Relaxed surfaces of Au3Cu4PbO12 (P2)

Miller indices refer to the conventional cell with roughly a = 6.1 Å, b = 6.2 Å, c = 6.1 Å, beta = 109.3°. A slab's termination, or an adsorbate's site, needn't be the most stable one. Unless it was free, the lattice is the bulk crystal's, which may come from another functional.

A (101) slab (12 Au, 16 Cu, 48 O and 4 Pb atoms, net moment 0.7 μB), relaxed in r2SCAN with the first 32 atoms held:
80
Lattice="5.9947 0 0 0 9.9149 0 0 0 29.4133" pbc="T T F"
O 4.597 0.946 11.516
O 1.403 0.96 11.607
O 2.874 3.198 12.751
O 0.115 3.283 12.834
O 0.027 5.96 12.936
O 2.973 5.963 12.932
Cu 1.477 2.056 13.443
Pb 4.508 2.056 13.443
Cu 1.497 7.013 13.443
Cu 4.501 7.013 13.443
O 0.027 8.067 13.95
O 2.973 8.063 13.953
O 0.115 0.828 14.052
O 2.874 0.914 14.134
O 1.403 3.152 15.279
O 4.597 3.165 15.37
Cu 0.025 4.394 15.46
Au 2.978 4.394 15.46
Au 0.067 9.351 15.46
Au 2.933 9.351 15.46
O 1.403 5.635 15.641
O 4.597 5.622 15.55
O 2.874 7.874 16.786
O 0.115 7.959 16.868
O 0.027 0.72 16.97
O 2.973 0.724 16.967
Cu 1.497 1.774 17.477
Cu 4.501 1.774 17.477
Cu 1.477 6.731 17.477
Pb 4.508 6.731 17.477
O 0.027 2.828 17.984
O 2.973 2.824 17.988
O 1.405 4.193 7.146
O 4.617 4.252 7.068
Au 3.006 5.399 7.226
Cu 0.015 5.398 7.284
O 4.614 6.597 7.359
O 1.411 6.564 7.531
O 3.068 2.255 7.843
O 5.909 2.239 7.851
Au 2.963 0.382 8.318
Au 0.037 0.398 8.354
Cu 1.485 3.043 8.732
O 0.134 8.428 8.738
O 2.861 8.382 8.669
Cu 4.491 2.947 8.867
Cu 1.482 7.325 9.466
Pb 4.503 7.326 9.463
O 2.988 3.386 9.914
O 5.99 3.357 9.931
O 0.106 6.043 9.981
O 2.88 6.139 10.094
O 1.399 8.399 11.268
Au 0.042 4.675 11.411
Au 2.951 4.677 11.417
O 4.6 8.417 11.387
Cu 0.025 9.64 11.485
Au 2.978 9.646 11.452
O 0.113 5.493 18.074
O 2.875 5.581 18.153
O 1.404 7.782 19.251
O 4.599 7.806 19.364
Au 0.075 4.116 19.508
Au 2.962 4.117 19.505
Cu 0.026 9.017 19.492
Au 2.972 9.017 19.55
O 1.388 0.295 19.672
O 4.602 0.316 19.741
O 3 2.681 20.848
O 0.117 2.752 20.933
O 0.035 5.424 21.036
O 3.009 5.416 21.024
Cu 4.525 6.543 21.292
Cu 1.514 6.56 21.287
Cu 1.563 1.789 21.599
Pb 4.58 1.372 21.688
O 3.021 7.654 21.664
O 0.02 7.552 21.755
O 2.779 0.813 22.485
O 0.363 0.87 22.568
